Relaxed surfaces of NbCrSn4 (F222)

Miller indices refer to the conventional cell with roughly a = 5.6 Å, b = 9.7 Å, c = 18.9 Å. A slab's termination, or an adsorbate's site, needn't be the most stable one. Unless it was free, the lattice is the bulk crystal's, which may come from another functional.

A (001) slab (8 Cr, 8 Nb and 32 Sn atoms), relaxed in r2SCAN with the first 24 atoms held:
48
Lattice="5.6559 0 0 -0.1136 9.7615 0 0 0 32.2926" pbc="T T F"
Sn 4.169 2.438 12.121
Sn 1.284 7.319 12.121
Nb 5.612 0.001 12.92
Nb 2.728 4.882 12.92
Cr 2.776 0.009 13.021
Cr 5.547 4.889 13.021
Sn 1.331 2.441 13.852
Sn 4.102 7.322 13.852
Sn 4.199 0.822 15.367
Sn 4.093 4.034 15.358
Sn 1.314 5.703 15.367
Sn 1.208 8.915 15.358
Sn 1.284 2.425 16.926
Sn 4.055 7.306 16.926
Cr 4.112 2.446 17.704
Cr 1.227 7.326 17.704
Nb 2.686 4.855 17.793
Nb 5.457 9.735 17.793
Sn 5.512 4.879 18.523
Sn 2.628 9.76 18.523
Sn 5.538 1.61 20.117
Sn 2.694 3.251 20.128
Sn 2.653 6.491 20.117
Sn 5.465 8.132 20.128
Sn 5.606 0.003 7.46
Sn 2.721 4.884 7.46
Cr 2.779 0.011 8.34
Nb 1.339 2.441 8.298
Cr 5.551 4.892 8.34
Nb 4.11 7.321 8.298
Sn 4.166 2.45 8.458
Sn 1.281 7.331 8.458
Sn 1.319 0.869 10.61
Sn 1.376 4.03 10.6
Sn 4.09 5.75 10.61
Sn 4.147 8.911 10.6
Sn 5.497 4.875 21.774
Sn 2.613 9.756 21.774
Cr 4.114 2.432 22.44
Cr 1.23 7.313 22.44
Nb 1.283 2.435 22.507
Nb 4.054 7.315 22.507
Sn 2.675 4.874 23.283
Sn 5.446 9.754 23.283
Sn 2.779 1.571 24.931
Sn 5.446 3.296 24.93
Sn 5.551 6.452 24.931
Sn 2.561 8.176 24.93

A (001) slab (8 Cr, 8 Nb and 32 Sn atoms), relaxed in r2SCAN with the first 24 atoms held:
48
Lattice="5.6559 0 0 -0.1136 9.7615 0 0 0 32.2583" pbc="T T F"
Sn 4.199 0.822 12.176
Sn 4.093 4.034 12.167
Sn 1.314 5.703 12.176
Sn 1.208 8.915 12.167
Sn 1.284 2.425 13.735
Sn 4.055 7.306 13.735
Cr 4.112 2.446 14.513
Cr 1.227 7.326 14.513
Nb 2.686 4.855 14.602
Nb 5.457 9.735 14.602
Sn 5.512 4.879 15.332
Sn 2.628 9.76 15.332
Sn 5.538 1.61 16.926
Sn 2.694 3.251 16.937
Sn 2.653 6.491 16.926
Sn 5.465 8.132 16.937
Sn 5.485 4.873 18.466
Sn 2.6 9.754 18.466
Nb 1.273 2.436 19.265
Nb 4.044 7.317 19.265
Cr 4.092 2.444 19.366
Cr 1.207 7.324 19.366
Sn 2.647 4.876 20.197
Sn 5.418 9.757 20.197
Sn 1.455 0.638 7.277
Sn 4.226 5.518 7.277
Sn 1.184 3.791 7.446
Sn 3.955 8.672 7.446
Sn 4.171 2.429 9.013
Sn 1.286 7.31 9.013
Nb 5.612 0.002 9.706
Nb 2.727 4.882 9.706
Cr 5.539 4.875 9.89
Cr 2.654 9.756 9.89
Sn 1.347 2.436 10.589
Sn 4.118 7.316 10.589
Sn 2.649 1.622 21.671
Sn 5.52 3.224 21.695
Sn 5.421 6.503 21.671
Sn 2.635 8.104 21.695
Sn 2.616 4.844 23.493
Sn 5.388 9.725 23.493
Cr 2.665 0.006 23.903
Cr 5.436 4.887 23.903
Nb 1.255 2.391 24.098
Nb 4.026 7.272 24.098
Sn 4.079 2.409 24.819
Sn 1.194 7.289 24.819

A (011) slab (12 Cr, 12 Nb and 48 Sn atoms), relaxed in r2SCAN:
72
Lattice="11.2251 0 0 -5.6378 10.7561 0 0 0 26.4728" pbc="T T F"
Sn -2.831 10.358 7.393
Sn 2.782 10.358 7.393
Sn -1.365 4.954 7.598
Sn 4.247 4.954 7.598
Sn -0.022 7.801 7.892
Sn 5.591 7.801 7.892
Nb -0.041 10.603 7.866
Nb 5.571 10.603 7.866
Cr 1.378 5.277 7.994
Cr 6.991 5.277 7.994
Sn 1.233 2.389 8.189
Sn 6.846 2.389 8.189
Sn 4.107 1.674 9.438
Sn 9.72 1.674 9.438
Sn -2.748 7.106 9.495
Sn 2.864 7.106 9.495
Cr -1.38 9.562 9.933
Cr 4.233 9.562 9.933
Nb 2.72 4.063 9.981
Nb 8.333 4.063 9.981
Sn -4.217 10.126 10.307
Sn 1.395 10.126 10.307
Sn -0.081 4.883 10.465
Sn 5.531 4.883 10.465
Sn -0.06 7.625 11.714
Sn 5.553 7.625 11.714
Sn 1.338 2.197 11.765
Sn 6.951 2.197 11.765
Cr -1.49 3.028 12.19
Cr 4.122 3.028 12.19
Nb -2.851 8.373 12.164
Nb 2.761 8.373 12.164
Sn 4.193 0.073 12.495
Sn 9.806 0.073 12.495
Sn 2.691 5.482 12.483
Sn 8.304 5.482 12.483
Sn -0.057 4.689 14.009
Sn 5.555 4.689 14.009
Sn -4.246 10.07 13.959
Sn 1.367 10.07 13.959
Nb -0.043 1.776 14.296
Nb 5.569 1.776 14.296
Cr 1.324 7.16 14.267
Cr 6.936 7.16 14.267
Sn -1.461 7.862 14.662
Sn 4.151 7.862 14.662
Sn 2.744 2.599 14.751
Sn 8.357 2.599 14.751
Sn 2.674 5.323 16.079
Sn 8.286 5.323 16.079
Sn -1.451 10.712 16.11
Sn 4.161 10.712 16.11
Cr 1.408 0.641 16.47
Cr 7.02 0.641 16.47
Nb -0.156 6.055 16.535
Nb 5.456 6.055 16.535
Sn -0.055 3.049 16.961
Sn 5.558 3.049 16.961
Sn -4.359 8.459 16.978
Sn 1.253 8.459 16.978
Sn -1.603 7.74 18.268
Sn 4.01 7.74 18.268
Sn 2.758 2.295 18.523
Sn 8.37 2.295 18.523
Cr -1.51 4.788 18.591
Cr 4.103 4.788 18.591
Nb -2.877 10.265 18.555
Nb 2.735 10.265 18.555
Sn 1.371 5.123 18.884
Sn 6.983 5.123 18.884
Sn -0.049 10.554 19.031
Sn 5.564 10.554 19.031

A (111) slab (8 Cr, 8 Nb and 32 Sn atoms, net moment 1.4 μB), relaxed in r2SCAN with the first 24 atoms held:
48
Lattice="5.6559 0 0 1.4549 9.8445 0 0 0 32.932" pbc="T T F"
Sn 2.739 5.562 12.118
Sn 5.557 3.886 12.551
Sn 5.51 0.904 13.299
Sn 5.563 7.455 13.302
Cr 2.682 0.155 13.512
Sn 2.663 2.822 14.468
Cr 4.117 5.298 14.716
Nb 1.298 5.395 14.683
Sn 2.719 7.852 14.895
Nb 1.256 0.667 15.868
Sn 5.54 3.229 16.087
Sn 5.538 9.811 16.073
Sn 5.51 6.774 16.845
Sn 2.672 5.098 17.279
Sn 2.625 2.117 18.027
Sn 2.679 8.668 18.03
Cr 5.453 1.368 18.24
Sn 5.434 4.035 19.196
Cr 1.232 6.511 19.444
Nb 4.069 6.607 19.411
Sn 5.49 9.065 19.622
Nb 4.027 1.88 20.595
Sn 1.198 1.179 20.801
Sn 2.655 4.441 20.814
Sn 5.733 4.154 7.469
Sn 2.647 2.624 7.94
Sn 2.546 6.115 8.487
Sn 4.094 9.465 8.664
Cr 1.408 8.693 8.809
Sn 5.591 1.649 9.787
Nb 4.133 4.194 9.991
Cr 1.322 4.061 10.094
Sn 5.523 6.611 10.116
Nb 5.64 9.292 11.105
Sn 2.757 1.968 11.294
Sn 2.809 8.562 11.376
Sn 2.648 8.001 21.495
Sn 5.522 6.327 21.956
Sn 5.389 3.296 22.751
Sn 4.054 0.185 22.908
Cr 2.503 2.637 23.001
Cr 4.093 7.734 23.957
Nb 1.3 7.882 23.988
Sn 2.688 5.322 24.101
Sn 1.276 0.403 24.714
Nb 1.239 3.136 25.229
Sn 5.555 5.754 25.4
Sn 4.036 2.876 25.632

A (010) slab (12 Cr, 12 Nb and 48 Sn atoms), relaxed in r2SCAN with the first 24 atoms held:
72
Lattice="9.9515 0 0 3.2095 10.7565 0 0 0 28.7198" pbc="T T F"
Sn 3.375 0.498 12.33
Cr 8.047 2.047 12.321
Cr 3.392 3.423 12.308
Sn 7.987 4.999 12.328
Sn 4.979 5.877 12.33
Cr 9.651 7.425 12.321
Cr 4.997 8.802 12.308
Sn 9.592 10.377 12.328
Sn 9.886 0.027 13.171
Sn 11.491 5.405 13.171
Sn 5.701 2.758 13.976
Sn 7.306 8.136 13.976
Nb 7.536 0.744 14.791
Sn 2.238 2.329 14.773
Sn 9.233 3.172 14.787
Nb 3.872 4.772 14.797
Nb 9.141 6.122 14.791
Sn 3.843 7.707 14.773
Sn 10.838 8.551 14.787
Nb 5.477 10.15 14.797
Sn 4.898 0.06 15.61
Sn 6.503 5.438 15.61
Sn 9.882 0.11 16.411
Sn 11.486 5.489 16.411
Cr 2.692 0.672 7.381
Cr 4.297 6.05 7.381
Sn 7.271 2.039 7.476
Sn 4.341 3.187 7.481
Sn 8.876 7.417 7.476
Sn 5.946 8.566 7.481
Cr 8.769 4.579 7.596
Cr 10.374 9.958 7.596
Sn 0.941 2.991 8.184
Sn 2.545 8.37 8.184
Sn 4.91 0.024 9.096
Sn 6.515 5.402 9.096
Nb 3.036 1.983 9.848
Sn 3.009 4.92 9.793
Nb 4.641 7.361 9.848
Sn 4.613 10.299 9.793
Sn 8.451 0.471 9.871
Nb 8.342 3.39 9.906
Sn 10.055 5.849 9.871
Nb 9.947 8.768 9.906
Sn 5.678 2.705 10.597
Sn 7.283 8.083 10.597
Sn 10.706 2.765 11.48
Sn 12.311 8.143 11.48
Sn 7.195 2.308 17.235
Cr 8.827 4.735 17.179
Sn 8.799 7.687 17.235
Cr 10.431 10.113 17.179
Cr 2.555 0.821 17.289
Sn 4.112 3.272 17.265
Cr 4.16 6.2 17.289
Sn 5.717 8.651 17.265
Sn 10.638 2.777 18.036
Sn 12.243 8.156 18.036
Sn 4.85 0.09 19.202
Sn 6.455 5.469 19.202
Nb 3.047 2.178 19.711
Nb 8.258 3.386 19.673
Nb 4.652 7.556 19.711
Nb 9.863 8.765 19.673
Sn 7.933 0.557 19.867
Sn 3.385 5.005 19.94
Sn 9.538 5.935 19.867
Sn 4.989 10.383 19.94
Sn 5.664 2.772 20.619
Sn 7.269 8.15 20.619
Sn 10.615 2.782 21.033
Sn 12.219 8.161 21.033
